Relaxed structures from a DFT study of interstitial Ni at the threading screw (c-type) dislocation in GaN (P63mc)

They can include metastable forms and reference structures, such as a clean host or a free molecule. Learned potentials proposed many of the starting structures, and made any amorphous part.

The host after the guest has left (336 Ga and 336 N atoms), relaxed in r2SCAN:
672
Lattice="17.5781 -19.2567 2.5678 20.6375 19.2567 -2.5087 0 0 10.3674" pbc="T T T"
N 16.97 10.526 -1.363
N 15.383 13.281 -1.442
N 23.314 10.563 -1.291
N 24.893 13.331 -1.283
N 20.141 10.55 -1.249
N 18.544 13.312 -1.216
N 21.718 13.326 -1.167
N 20.108 16.087 -0.966
N 23.286 16.096 -0.994
Ga 13.753 8.685 -0.944
Ga 26.528 8.722 -0.848
Ga 15.347 11.437 -0.838
Ga 15.35 5.942 -0.671
Ga 16.945 8.694 -0.699
Ga 24.925 11.478 -0.716
Ga 24.935 5.978 -0.63
Ga 20.139 8.714 -0.598
Ga 23.334 8.726 -0.647
Ga 18.535 11.456 -0.639
Ga 21.73 11.47 -0.597
Ga 16.927 14.205 -0.621
Ga 18.549 5.957 -0.51
Ga 21.743 5.972 -0.495
Ga 20.122 14.213 -0.477
Ga 23.317 14.223 -0.51
N 4.243 3.24 -0.252
Ga 16.962 3.209 -0.329
Ga 20.156 3.218 -0.27
Ga 23.344 3.229 -0.314
Ga 18.51 16.955 -0.269
Ga 21.699 16.966 -0.234
Ga 12.2 0.461 0.019
Ga 15.393 0.467 -0.009
Ga 18.586 0.469 0.004
Ga 21.778 0.477 0.015
Ga 24.975 0.492 0
Ga 28.263 0.497 0.008
N 7.491 3.227 0.053
N 32.785 3.274 0.091
N 9.26 0.389 0.233
Ga 2.627 2.29 0.232
Ga 23.393 -2.265 0.367
Ga 5.824 2.286 0.351
Ga 34.425 2.293 0.41
Ga 13.828 -2.279 0.486
N 9.052 5.944 0.488
Ga 26.569 -2.241 0.576
N 31.212 6.001 0.555
Ga 24.98 -5.022 0.745
N 10.62 8.697 0.668
N 8.944 -3.14 0.785
N 10.737 3.21 0.797
N 29.652 8.757 0.787
N 7.428 -5.92 0.936
Ga 12.243 -5.016 0.921
Ga 10.633 -2.239 0.944
Ga 9.049 2.383 0.866
N 29.427 3.362 0.896
Ga 7.393 5.029 0.864
Ga 32.877 5.089 0.901
N 31.39 -3.221 1.043
Ga 31.168 2.56 0.954
N 12.223 5.939 0.955
N 28.012 6.042 1.002
N 13.793 8.694 1.012
Ga 28.126 -5.079 1.126
Ga 8.986 7.774 1.129
N 26.467 8.765 1.106
N 15.38 11.454 1.115
Ga 10.649 -7.763 1.168
Ga 29.688 -2.292 1.229
N 24.89 11.512 1.238
N 5.809 -3.16 1.32
N 15.374 5.917 1.286
N 24.886 5.979 1.323
N 16.962 8.69 1.254
N 23.306 8.733 1.306
N 18.549 11.465 1.314
N 16.97 14.224 1.332
Ga 29.738 -7.816 1.395
Ga 9.061 -4.978 1.377
N 13.802 3.133 1.43
N 26.444 3.219 1.419
Ga 10.584 5.02 1.377
Ga 29.642 5.138 1.437
N 18.552 5.934 1.445
N 20.136 8.709 1.355
N 21.719 11.486 1.356
N 23.301 14.26 1.445
Ga 7.477 -7.766 1.525
N 34.511 -3.165 1.466
N 21.727 5.953 1.459
Ga 12.164 7.781 1.512
N 20.13 14.24 1.476
Ga 31.318 -5.072 1.606
N 16.975 3.164 1.627
N 23.317 3.192 1.641
Ga 28.093 7.854 1.604
Ga 13.752 10.534 1.608
N 7.16 -0.369 1.663
N 20.152 3.18 1.685
Ga 26.513 10.59 1.744
N 18.539 16.998 1.685
N 21.706 17.005 1.721
Ga 5.873 -5.027 1.794
N 1.02 -0.407 1.847
N 4.16 -0.389 1.804
N 32.878 -0.343 1.816
Ga 15.347 7.779 1.82
Ga 15.349 13.276 1.783
Ga 7.394 -2.25 1.893
N 36.073 -0.407 1.9
N 15.417 0.394 1.947
N 28.147 0.418 1.904
Ga 13.754 5.024 1.855
Ga 26.509 5.084 1.881
Ga 24.921 7.828 1.883
Ga 16.943 10.531 1.866
Ga 23.327 10.569 1.938
Ga 24.922 13.329 1.945
N 12.252 0.288 1.974
N 18.592 0.418 1.96
N 21.773 0.425 1.972
N 24.948 0.42 1.956
Ga 12.233 2.217 2.048
Ga 28.05 2.309 1.988
Ga 18.543 7.791 1.99
Ga 21.735 7.808 2.013
Ga 20.136 10.547 1.98
Ga 18.535 13.284 2.012
Ga 32.888 -2.294 2.069
Ga 16.952 5.039 2.091
Ga 23.333 5.065 2.112
Ga 21.726 13.306 2.063
Ga 4.245 -2.278 2.188
N 2.616 2.353 2.188
Ga 20.146 5.051 2.169
Ga 23.315 16.061 2.234
N 15.38 -16.023 2.329
N 18.602 -16.02 2.256
N 17.02 -2.334 2.279
N 20.211 -2.325 2.256
N 23.408 -2.323 2.326
Ga 8.804 0.344 2.308
Ga 15.385 2.287 2.313
Ga 24.925 2.318 2.311
N 5.802 2.379 2.3
Ga 20.12 16.042 2.262
N 13.839 -2.358 2.438
Ga 18.567 2.299 2.397
Ga 21.75 2.308 2.405
N 34.443 2.365 2.374
N 17 -13.283 2.518
N 20.21 -13.284 2.511
N 18.617 -5.067 2.483
N 21.813 -5.064 2.519
N 26.623 -2.321 2.543
N 18.61 -10.545 2.611
N 17.015 -7.804 2.637
N 20.214 -7.805 2.611
N 15.421 -5.074 2.591
Ga 2.6 0.463 2.587
Ga 5.715 0.474 2.584
N 13.8 -13.257 2.691
N 23.423 -13.293 2.684
N 15.409 -10.536 2.704
N 21.815 -10.547 2.676
N 23.415 -7.804 2.734
N 25.01 -5.051 2.701
Ga 17.011 -0.451 2.699
Ga 20.188 -0.444 2.7
Ga 23.372 -0.431 2.723
Ga 26.583 -0.386 2.722
Ga 34.533 0.461 2.677
Ga 37.664 0.457 2.662
Ga 17.005 -16.968 2.807
N 13.815 -7.804 2.814
Ga 13.849 -0.456 2.753
Ga 31.641 0.692 2.814
N 8.964 2.271 2.823
N 7.421 5.057 2.817
N 25.016 -10.557 2.898
N 12.201 -10.519 2.948
N 12.233 -5.082 2.873
N 10.679 -2.417 2.904
N 31.259 2.519 2.871
N 32.86 5.147 2.857
N 26.603 -7.802 3
Ga 18.62 -3.197 2.976
Ga 21.805 -3.19 3.002
Ga 4.202 3.212 2.974
Ga 15.416 -14.214 3.149
Ga 18.606 -14.217 3.066
Ga 21.792 -14.221 3.144
N 10.61 -7.756 3.125
N 28.203 -5.043 3.081
Ga 15.447 -3.204 3.071
Ga 10.717 -0.531 3.107
N 9.032 7.76 3.087
Ga 20.203 -11.463 3.239
Ga 17.032 -5.952 3.208
Ga 20.212 -5.949 3.175
Ga 24.997 -3.164 3.153
N 29.869 -2.28 3.2
Ga 17.018 -11.462 3.25
Ga 18.616 -8.707 3.259
Ga 21.799 -8.707 3.311
Ga 23.393 -5.943 3.286
N 9.008 -4.982 3.338
Ga 7.377 3.177 3.266
Ga 32.945 3.304 3.313
N 10.629 4.967 3.338
Ga 23.384 -11.47 3.391
Ga 13.834 -11.439 3.419
Ga 15.435 -8.704 3.357
N 29.784 -7.798 3.353
Ga 13.856 -5.963 3.396
Ga 12.304 -3.232 3.372
N 29.629 5.11 3.393
Ga 24.975 -8.715 3.512
N 7.429 -7.739 3.482
N 12.207 7.745 3.47
Ga 12.24 -8.686 3.598
Ga 26.556 -5.947 3.556
N 31.385 -5.042 3.557
Ga 28.164 -3.171 3.556
N 28.063 7.83 3.563
N 13.793 10.519 3.563
Ga 10.647 -11.435 3.736
Ga 10.655 -5.92 3.745
Ga 8.98 5.92 3.712
N 26.483 10.584 3.7
N 15.38 13.294 3.732
Ga 28.15 -8.718 3.83
N 5.84 -4.972 3.752
N 13.8 4.982 3.813
N 26.465 5.077 3.842
Ga 31.292 5.991 3.787
N 15.381 7.758 3.775
N 24.894 7.82 3.839
N 16.967 10.53 3.818
Ga 9.062 -8.673 3.936
N 7.425 -2.167 3.852
N 27.956 2.325 3.938
N 18.556 7.777 3.943
Ga 10.574 8.69 3.895
N 20.139 10.551 3.934
N 23.31 10.571 3.893
N 24.89 13.339 3.901
Ga 29.735 -5.963 3.966
Ga 9.078 -3.156 3.989
N 32.992 -2.264 4.011
N 12.245 2.177 3.992
Ga 10.566 3.135 3.991
Ga 29.612 3.287 3.99
N 16.972 5.009 4.046
N 21.727 7.797 3.966
Ga 29.701 8.745 4.014
N 18.546 13.307 3.966
N 21.717 13.328 4.017
N 4.248 -2.229 4.144
Ga 29.726 -0.628 4.134
N 20.145 5.027 4.123
N 23.311 5.044 4.068
Ga 7.475 -5.917 4.164
Ga 31.341 -3.234 4.244
Ga 12.157 5.925 4.182
Ga 13.752 8.69 4.239
N 20.108 16.086 4.218
N 23.285 16.099 4.19
N 15.388 2.246 4.267
N 24.881 2.287 4.27
Ga 28.101 6.012 4.252
Ga 26.515 8.749 4.34
Ga 15.344 11.447 4.341
N 18.565 2.264 4.352
N 21.733 2.275 4.36
Ga 5.891 -3.17 4.545
N 2.641 0.503 4.54
N 5.845 0.535 4.516
Ga 15.348 5.944 4.513
Ga 16.942 8.698 4.483
Ga 23.326 8.736 4.538
Ga 18.534 11.454 4.545
Ga 24.92 11.487 4.469
N 31.324 0.348 4.642
N 34.504 0.492 4.626
N 37.673 0.496 4.616
Ga 24.917 6.004 4.553
Ga 20.136 8.715 4.586
Ga 21.727 11.474 4.587
Ga 16.931 14.195 4.565
Ga 34.515 -3.242 4.689
N 13.78 -0.504 4.709
N 16.984 -0.488 4.654
N 20.169 -0.481 4.655
N 23.33 -0.478 4.681
N 26.428 -0.475 4.696
Ga 13.747 3.197 4.652
Ga 26.482 3.293 4.654
Ga 18.545 5.96 4.673
Ga 21.736 5.978 4.689
Ga 20.121 14.213 4.706
Ga 23.315 14.227 4.675
N 17.005 -16.912 4.764
N 18.605 -3.222 4.931
Ga 7.503 -0.402 4.903
Ga 27.992 0.58 4.939
N 4.247 3.239 4.931
Ga 16.959 3.211 4.854
Ga 20.149 3.223 4.914
Ga 23.327 3.242 4.868
Ga 18.508 16.954 4.914
N 18.604 -14.171 5.02
N 15.396 -3.225 5.027
N 21.81 -3.222 4.959
Ga 32.941 -0.55 5.05
Ga 4.254 -0.448 5.039
Ga 21.697 16.967 4.951
N 15.407 -14.166 5.106
N 21.799 -14.168 5.097
N 20.214 -5.962 5.129
N 25.024 -3.217 5.116
Ga 1.056 -0.461 5.078
Ga 36.093 -0.476 5.136
N 10.463 -0.401 5.088
N 17.008 -11.433 5.204
N 20.209 -11.436 5.192
N 18.612 -8.698 5.212
N 17.009 -5.958 5.162
N 23.42 -5.965 5.242
Ga 12.199 0.463 5.202
Ga 15.39 0.468 5.175
Ga 18.577 0.47 5.189
Ga 21.751 0.481 5.202
Ga 24.9 0.51 5.19
N 7.492 3.225 5.237
N 32.881 3.271 5.244
N 23.409 -11.453 5.344
N 15.409 -8.688 5.311
N 21.815 -8.705 5.265
N 12.167 -3.197 5.335
N 13.812 -11.41 5.374
N 13.798 -5.951 5.353
N 9.26 0.389 5.418
Ga 2.634 2.289 5.416
Ga 15.432 -16.043 5.55
Ga 18.605 -16.045 5.482
N 25.013 -8.726 5.467
N 26.614 -5.97 5.511
N 28.262 -3.178 5.534
Ga 17.013 -2.28 5.508
Ga 20.202 -2.276 5.484
Ga 23.39 -2.263 5.549
Ga 5.826 2.284 5.535
N 12.201 -8.681 5.555
Ga 34.489 2.27 5.605
Ga 17.019 -13.291 5.746
Ga 20.196 -13.292 5.74
N 10.61 -11.429 5.694
N 10.59 -5.92 5.704
Ga 18.616 -5.028 5.713
Ga 21.802 -5.027 5.747
Ga 13.828 -2.277 5.67
Ga 26.572 -2.223 5.748
N 9.051 5.938 5.671
N 31.246 5.976 5.745
Ga 18.612 -10.537 5.841
N 28.199 -8.737 5.787
Ga 20.208 -7.783 5.841
Ga 15.43 -5.029 5.822
Ga 13.853 -13.257 5.922
Ga 23.377 -13.305 5.91
Ga 15.434 -10.524 5.936
Ga 21.795 -10.542 5.905
N 9.019 -8.678 5.893
Ga 17.025 -7.779 5.868
N 29.795 -5.968 5.92
Ga 24.981 -5.017 5.93
Ga 31.321 2.388 5.918
N 29.612 3.232 5.925
N 10.619 8.684 5.851
Ga 13.837 -7.775 6.045
Ga 23.392 -7.787 5.963
N 8.944 -3.136 5.969
Ga 9.05 2.381 6.049
N 10.738 3.207 5.981
Ga 7.392 5.026 6.047
N 29.662 8.74 5.971
Ga 24.978 -10.561 6.124
N 7.426 -5.912 6.12
Ga 12.245 -5.012 6.105
Ga 10.634 -2.237 6.128
Ga 32.902 5.064 6.111
N 12.223 5.933 6.138
Ga 12.242 -10.518 6.178
Ga 26.565 -7.797 6.224
N 31.373 -3.164 6.19
N 28.084 5.969 6.208
N 13.795 8.68 6.195
Ga 28.145 -5.021 6.28
Ga 8.983 7.767 6.312
N 26.491 8.736 6.295
N 15.398 11.415 6.295
Ga 10.65 -7.753 6.353
N 16.97 8.675 6.437
N 24.899 11.501 6.424
N 5.808 -3.157 6.504
N 15.376 5.911 6.47
N 24.914 5.957 6.509
N 20.143 8.703 6.54
N 23.318 8.723 6.492
N 18.555 11.458 6.499
N 21.725 11.482 6.54
N 16.978 14.212 6.521
Ga 29.738 -7.802 6.581
Ga 9.061 -4.973 6.561
N 34.52 -3.186 6.647
Ga 29.693 -2.277 6.627
N 13.804 3.131 6.614
N 26.516 3.177 6.606
Ga 10.584 5.016 6.561
Ga 29.724 5.02 6.626
N 18.559 5.927 6.629
N 21.739 5.945 6.644
N 23.305 14.257 6.629
Ga 7.475 -7.755 6.709
Ga 12.165 7.774 6.696
N 20.135 14.239 6.66
Ga 31.322 -5.037 6.773
N 7.159 -0.367 6.848
N 16.979 3.161 6.812
N 23.348 3.181 6.825
Ga 28.12 7.811 6.792
Ga 13.758 10.518 6.79
N 28.214 0.364 6.921
N 20.164 3.176 6.87
Ga 26.523 10.572 6.929
N 18.538 16.998 6.869
N 21.705 17.006 6.905
Ga 5.872 -5.023 6.979
N 1.016 -0.406 7.033
N 4.158 -0.387 6.989
N 32.892 -0.418 6.991
Ga 13.755 5.021 7.039
Ga 15.351 7.772 7.004
Ga 15.379 13.223 6.971
Ga 7.394 -2.248 7.077
N 36.059 -0.411 7.092
N 15.419 0.393 7.131
N 18.599 0.416 7.146
Ga 28.155 2.31 7.145
Ga 26.538 5.059 7.078
Ga 24.934 7.813 7.069
Ga 16.956 10.512 7.051
Ga 23.333 10.562 7.123
Ga 24.926 13.323 7.129
N 12.253 0.286 7.158
N 21.79 0.423 7.16
N 25.001 0.408 7.157
Ga 12.235 2.215 7.233
Ga 18.55 7.783 7.175
Ga 21.743 7.802 7.198
Ga 20.142 10.543 7.165
Ga 18.544 13.279 7.197
Ga 21.73 13.304 7.246
Ga 32.901 -2.324 7.259
N 29.44 -0.361 7.306
Ga 16.956 5.036 7.276
Ga 23.347 5.056 7.299
N 18.613 -16.019 7.438
Ga 4.243 -2.276 7.372
N 20.214 -2.325 7.44
N 2.617 2.352 7.372
Ga 20.154 5.047 7.354
Ga 20.12 16.043 7.445
Ga 23.316 16.061 7.417
N 15.411 -16.019 7.505
N 17.021 -2.335 7.463
N 23.416 -2.325 7.507
Ga 8.804 0.344 7.493
Ga 15.388 2.285 7.497
Ga 24.958 2.309 7.51
N 5.802 2.38 7.484
N 13.839 -2.359 7.622
Ga 18.574 2.298 7.582
Ga 21.766 2.306 7.592
N 34.462 2.338 7.558
N 17.007 -13.281 7.701
N 20.212 -13.283 7.695
N 18.616 -5.067 7.667
N 21.812 -5.064 7.702
N 26.652 -2.35 7.727
Ga 31.296 0.43 7.709
N 18.61 -10.544 7.794
N 17.014 -7.804 7.821
N 20.213 -7.805 7.794
N 15.421 -5.075 7.775
Ga 2.596 0.463 7.771
Ga 5.713 0.475 7.768
Ga 37.649 0.455 7.845
N 31.321 2.302 7.817
N 13.81 -13.264 7.878
N 23.422 -13.297 7.866
N 15.411 -10.537 7.889
N 21.814 -10.549 7.859
N 23.411 -7.808 7.918
N 25.005 -5.063 7.886
Ga 13.85 -0.457 7.937
Ga 17.015 -0.451 7.884
Ga 20.198 -0.444 7.886
Ga 23.395 -0.434 7.913
Ga 34.466 0.438 7.855
Ga 17.025 -16.97 7.993
N 13.815 -7.806 7.998
Ga 26.617 -0.418 7.968
N 8.964 2.27 8.007
N 7.42 5.056 8
N 25.01 -10.571 8.079
N 12.204 -10.525 8.134
N 12.233 -5.084 8.057
N 10.679 -2.419 8.088
N 32.854 5.058 8.059
N 26.589 -7.841 8.177
N 28.169 -5.153 8.235
Ga 18.622 -3.197 8.16
Ga 21.808 -3.19 8.186
Ga 4.201 3.212 8.158
Ga 15.428 -14.216 8.336
Ga 18.61 -14.217 8.251
Ga 21.792 -14.223 8.328
N 10.611 -7.762 8.31
Ga 15.448 -3.205 8.255
Ga 24.999 -3.175 8.335
Ga 10.717 -0.532 8.291
N 9.029 7.756 8.271
Ga 17.02 -11.462 8.435
Ga 20.202 -11.464 8.423
Ga 18.616 -8.707 8.443
Ga 17.031 -5.953 8.392
Ga 20.21 -5.949 8.359
Ga 7.377 3.177 8.45
Ga 15.435 -8.706 8.542
Ga 21.795 -8.709 8.495
N 29.784 -7.83 8.537
Ga 23.387 -5.948 8.47
N 9.009 -4.985 8.522
N 29.883 -2.725 8.495
Ga 32.865 3.169 8.475
N 10.629 4.965 8.523
Ga 23.38 -11.477 8.574
Ga 13.837 -11.446 8.606
Ga 13.855 -5.965 8.581
Ga 12.304 -3.234 8.556
N 29.662 4.913 8.586
Ga 24.963 -8.734 8.696
N 7.434 -7.747 8.666
Ga 26.531 -6.001 8.738
N 31.432 -5.15 8.725
N 12.207 7.741 8.654
N 28.08 7.774 8.745
N 13.795 10.512 8.747
Ga 12.241 -8.692 8.784
Ga 28.111 -3.343 8.8
Ga 10.655 -11.456 8.925
Ga 10.655 -5.924 8.929
N 5.842 -4.975 8.937
Ga 8.98 5.917 8.896
N 26.49 10.563 8.883
Ga 28.145 -8.734 9.014
N 7.425 -2.168 9.036
N 13.801 4.98 8.997
N 26.478 5.022 9.027
Ga 31.272 5.919 8.962
N 15.382 7.755 8.96
N 24.903 7.798 9.022
Ga 9.064 -8.685 9.121
Ga 29.743 -5.998 9.139
N 27.971 2.176 9.087
N 18.559 7.774 9.128
Ga 10.572 8.684 9.079
Ga 9.078 -3.159 9.173
N 32.981 -2.293 9.212
N 12.245 2.175 9.177
Ga 10.566 3.133 9.175
N 16.974 5.007 9.23
N 21.732 7.792 9.15
Ga 29.702 8.719 9.197
Ga 7.476 -5.923 9.348
N 4.248 -2.229 9.328
Ga 29.694 -1.038 9.291
Ga 29.687 2.998 9.292
N 20.15 5.023 9.307
N 23.319 5.032 9.251
Ga 12.157 5.923 9.366
Ga 28.132 5.931 9.417
Ga 31.411 -3.384 9.475
N 15.39 2.245 9.451
N 18.569 2.263 9.536
N 21.743 2.27 9.544
N 24.897 2.266 9.455
N 31.239 0.11 9.619
Ga 5.891 -3.171 9.729
N 2.635 0.503 9.724
N 5.843 0.536 9.7
N 16.989 -0.488 9.838
N 20.184 -0.481 9.84
N 34.466 0.493 9.816
N 37.659 0.496 9.8
Ga 13.748 3.195 9.836
Ga 26.536 3.22 9.831
N 17.008 -16.914 9.949
Ga 34.52 -3.246 9.876
N 13.781 -0.506 9.893
N 23.373 -0.48 9.865
N 26.573 -0.478 9.916
N 18.605 -3.223 10.115
N 21.811 -3.222 10.142
Ga 7.502 -0.402 10.086
N 18.603 -14.172 10.205
N 15.396 -3.227 10.211
Ga 32.896 -0.528 10.211
Ga 4.251 -0.447 10.222
N 15.407 -14.179 10.291
N 21.798 -14.169 10.281
N 17.007 -5.961 10.346
N 20.213 -5.962 10.313
N 25.019 -3.222 10.295
Ga 1.047 -0.458 10.259
Ga 36.071 -0.469 10.306
N 10.463 -0.403 10.272
N 30.472 1.137 10.261
N 17.005 -11.438 10.388
N 20.206 -11.437 10.376
N 18.609 -8.7 10.396
N 21.812 -8.707 10.449
N 23.416 -5.969 10.427
N 23.405 -11.457 10.528
N 15.404 -8.698 10.496
N 13.796 -5.957 10.537
N 12.167 -3.2 10.52
N 13.803 -11.439 10.56
Ga 15.422 -16.058 10.736
Ga 18.603 -16.047 10.667
N 12.197 -8.699 10.74
N 25.004 -8.738 10.652
N 26.594 -6.005 10.697
Ga 17.014 -2.281 10.692
Ga 20.204 -2.276 10.668
N 28.177 -3.297 10.755
Ga 17.014 -13.296 10.93
Ga 20.195 -13.294 10.924
N 10.605 -11.478 10.881
N 10.589 -5.928 10.888
Ga 18.615 -5.03 10.897
Ga 21.801 -5.027 10.932
Ga 18.609 -10.539 11.025
N 28.194 -8.747 10.972
Ga 20.206 -7.784 11.025
Ga 15.428 -5.032 11.006
Ga 13.833 -13.297 11.103
Ga 23.375 -13.307 11.094
Ga 15.425 -10.538 11.118
Ga 21.793 -10.543 11.089
N 9.02 -8.698 11.077
Ga 17.021 -7.784 11.052
Ga 23.389 -7.789 11.147
N 29.789 -5.988 11.101
Ga 13.832 -7.784 11.228
Ga 24.974 -10.568 11.309
Ga 12.233 -10.544 11.36
Ga 26.555 -7.815 11.412
